Relaxed point defects in KPtO3 (Pn-3)

Each is one defect in a periodic cell, named by the atoms that it adds and removes. Nearby atoms may have rearranged, and its site needn't be the most stable one. Unless it was free, the lattice is the bulk crystal's, which may come from another functional.

One O vacancy (K12O35Pt12, net moment 10.2 μB), relaxed in r2SCAN:
59
Lattice="9.4699 0 0 0 9.4699 0 0 0 9.4699" pbc="T T T"
O 6.96 0.894 0.433
O 7.113 3.885 0.401
K 3.795 0.819 0.842
O 0.377 7.073 0.833
O 4.309 7.194 0.844
K 0.981 3.772 0.921
Pt 2.339 7.103 0.876
O 7.091 7.126 1.049
O 8.703 5.141 2.296
Pt 7.136 0.911 2.383
O 8.454 2.367 2.367
Pt 7.136 3.824 2.352
O 5.597 5.095 2.376
O 2.342 5.787 2.365
Pt 5.588 7.102 2.367
Pt 8.575 7.102 2.367
O 2.342 8.418 2.37
O 5.597 9.11 2.359
O 8.703 9.064 2.439
O 7.091 7.079 3.686
K 0.981 0.963 3.814
K 3.795 3.916 3.893
O 4.309 7.011 3.891
O 0.377 7.132 3.902
Pt 2.339 7.102 3.859
O 7.113 0.85 4.334
O 6.96 3.841 4.302
K 9.358 4.78 4.799
K 4.79 9.351 4.839
O 2.347 5.578 5.135
O 2.314 8.63 5.136
O 9.059 2.32 5.571
O 5.117 2.371 5.569
Pt 7.091 2.356 5.616
K 8.57 8.583 5.615
K 5.689 5.674 5.678
O 2.359 2.357 5.788
O 3.878 4.339 7.014
O 0.828 0.402 7.053
O 7.1 1.047 7.112
Pt 0.865 2.367 7.102
Pt 3.846 2.367 7.102
O 7.1 3.688 7.093
Pt 2.347 5.611 7.098
O 1.029 7.102 7.102
O 3.667 7.102 7.102
Pt 2.347 8.594 7.107
O 3.878 0.396 7.191
O 0.828 4.333 7.152
O 2.359 2.378 8.417
K 5.689 8.531 8.527
O 5.117 2.364 8.636
Pt 7.091 2.379 8.589
O 9.059 2.415 8.634
K 8.57 5.622 8.59
O 2.314 5.575 9.069
O 2.347 8.627 9.07
K 4.79 4.854 9.366
K 9.358 9.425 9.406
